Relaxed structures from a DFT study of these cases:
- a 2-atom Pd cluster on bare θ-TaN(0001), ending in Ta
- a single Pd adatom on bare θ-TaN(0001), ending in Ta
- a 3-atom Pd cluster on bare θ-TaN(0001), ending in Ta
- a 4-atom Pd cluster on bare θ-TaN(0001), ending in Ta
- a 5-atom Pd cluster on bare θ-TaN(0001), ending in Ta
- a 6-atom Pd cluster on bare θ-TaN(0001), ending in Ta

They can include metastable forms and reference structures, such as a clean host or a free molecule. Learned potentials proposed many of the starting structures, and made any amorphous part.

A slab (N36Pd6Ta48, net moment 4 μB), relaxed in r2SCAN+rVV10 with the first 36 atoms held:
90
Lattice="10.1499 0 0 -5.0749 8.79 0 0 0 27.1" pbc="T T F"
Ta 0 0 2
Ta 5.075 0 2
Ta 2.537 1.465 2
Ta 7.612 1.465 2
Ta 0 2.93 2
Ta 5.075 2.93 2
Ta -2.538 4.395 2
Ta 2.537 4.395 2
Ta 0 5.86 2
Ta 5.075 5.86 2
Ta -2.538 7.325 2
Ta 2.537 7.325 2
N 3.383 0 3.44
N 8.458 0 3.44
N 0.846 1.465 3.44
N 5.921 1.465 3.44
N -1.692 2.93 3.44
N 3.383 2.93 3.44
N 0.846 4.395 3.44
N 5.921 4.395 3.44
N -1.692 5.86 3.44
N 3.383 5.86 3.44
N -4.229 7.325 3.44
N 0.846 7.325 3.44
Ta 0 0 4.88
Ta 5.075 0 4.88
Ta 2.537 1.465 4.88
Ta 7.612 1.465 4.88
Ta 0 2.93 4.88
Ta 5.075 2.93 4.88
Ta -2.538 4.395 4.88
Ta 2.537 4.395 4.88
Ta 0 5.86 4.88
Ta 5.075 5.86 4.88
Ta -2.538 7.325 4.88
Ta 2.537 7.325 4.88
N 8.458 0.002 6.319
N 0.845 1.468 6.324
N 5.921 1.465 6.321
N -1.692 2.932 6.322
N 3.383 2.928 6.322
N 0.846 4.395 6.321
N 5.92 4.393 6.324
N -1.693 5.861 6.324
N 3.383 5.858 6.319
N -4.229 7.325 6.323
N 0.846 7.325 6.321
N -1.693 8.789 6.324
Ta 0.001 0.004 7.764
Ta 2.535 1.463 7.771
Ta 7.613 1.467 7.765
Ta -0.001 2.933 7.771
Ta 5.074 2.927 7.771
Ta 2.538 4.393 7.765
Ta 7.61 4.397 7.771
Ta 0.001 5.863 7.767
Ta 5.076 5.856 7.764
Ta -2.54 7.325 7.775
Ta 2.538 7.325 7.762
Ta 0.001 8.787 7.766
N 8.45 0.007 9.166
N 0.837 1.481 9.196
N 5.933 1.455 9.173
N -1.694 2.934 9.172
N 3.38 2.926 9.171
N 0.857 4.405 9.174
N 5.912 4.379 9.197
N -1.685 5.863 9.198
N 3.375 5.853 9.166
N 0.864 7.325 9.169
N 5.903 7.325 9.184
N -1.685 8.788 9.197
Ta 5.116 0.002 10.648
Ta 10.098 0.011 10.637
Ta 7.616 1.47 10.65
Ta 2.54 4.39 10.65
Ta 5.023 5.849 10.637
Ta 0.039 5.858 10.649
Ta 2.565 7.324 10.643
Ta 2.551 1.493 10.66
Ta 5.06 2.872 10.668
Ta -0.015 2.987 10.669
Ta 7.626 4.367 10.661
Ta -2.545 7.327 10.669
Pd 0.872 1.395 12.645
Pd 5.944 4.46 12.645
Pd 3.434 0.004 12.653
Pd -1.647 5.868 12.654
Pd 5.791 7.325 12.664
Pd -2.649 7.336 14.589

A slab (N36Pd6Ta48), relaxed in RPBE with the first 36 atoms held:
90
Lattice="10.1499 0 0 -5.0749 8.79 0 0 0 27.1" pbc="T T F"
Ta 0 0 2
Ta 5.075 0 2
Ta 2.537 1.465 2
Ta 7.612 1.465 2
Ta 0 2.93 2
Ta 5.075 2.93 2
Ta -2.538 4.395 2
Ta 2.537 4.395 2
Ta 0 5.86 2
Ta 5.075 5.86 2
Ta -2.538 7.325 2
Ta 2.537 7.325 2
N 3.383 0 3.44
N 8.458 0 3.44
N 0.846 1.465 3.44
N 5.921 1.465 3.44
N -1.692 2.93 3.44
N 3.383 2.93 3.44
N 0.846 4.395 3.44
N 5.921 4.395 3.44
N -1.692 5.86 3.44
N 3.383 5.86 3.44
N -4.229 7.325 3.44
N 0.846 7.325 3.44
Ta 0 0 4.88
Ta 5.075 0 4.88
Ta 2.537 1.465 4.88
Ta 7.612 1.465 4.88
Ta 0 2.93 4.88
Ta 5.075 2.93 4.88
Ta -2.538 4.395 4.88
Ta 2.537 4.395 4.88
Ta 0 5.86 4.88
Ta 5.075 5.86 4.88
Ta -2.538 7.325 4.88
Ta 2.537 7.325 4.88
N 8.459 0.001 6.342
N 0.845 1.467 6.346
N 5.921 1.465 6.343
N -1.692 2.932 6.344
N 3.383 2.928 6.345
N 0.846 4.395 6.343
N 5.92 4.393 6.346
N -1.693 5.862 6.347
N 3.384 5.859 6.342
N -4.229 7.325 6.346
N 0.846 7.325 6.344
N -1.693 8.788 6.347
Ta 0.001 0.003 7.811
Ta 2.535 1.463 7.815
Ta 7.613 1.467 7.808
Ta -0.001 2.933 7.813
Ta 5.074 2.927 7.813
Ta 2.538 4.393 7.808
Ta 7.61 4.397 7.815
Ta 0.001 5.862 7.809
Ta 5.076 5.857 7.811
Ta -2.539 7.325 7.822
Ta 2.539 7.325 7.805
Ta 0.001 8.788 7.809
N 8.452 0.006 9.236
N 5.931 1.455 9.239
N 3.38 2.925 9.239
N 8.455 2.934 9.238
N 0.856 4.405 9.239
N 3.377 5.854 9.236
N 0.863 7.325 9.236
N 0.837 1.48 9.264
N 5.912 4.38 9.263
N -1.687 5.863 9.265
N 5.907 7.325 9.256
N -1.686 8.787 9.266
Ta 5.114 0.004 10.731
Ta 10.106 0.008 10.731
Ta 2.549 1.491 10.749
Ta 7.613 1.467 10.732
Ta 5.057 2.878 10.746
Ta -0.018 2.983 10.745
Ta 2.538 4.393 10.732
Ta 7.623 4.369 10.748
Ta 0.038 5.857 10.732
Ta 5.03 5.851 10.73
Ta 2.558 7.325 10.724
Ta -2.541 7.325 10.768
Pd 3.444 0.012 12.811
Pd 0.85 1.444 12.79
Pd 5.927 4.418 12.789
Pd -1.634 5.847 12.811
Pd 5.808 7.323 12.827
Pd -2.623 7.326 14.838
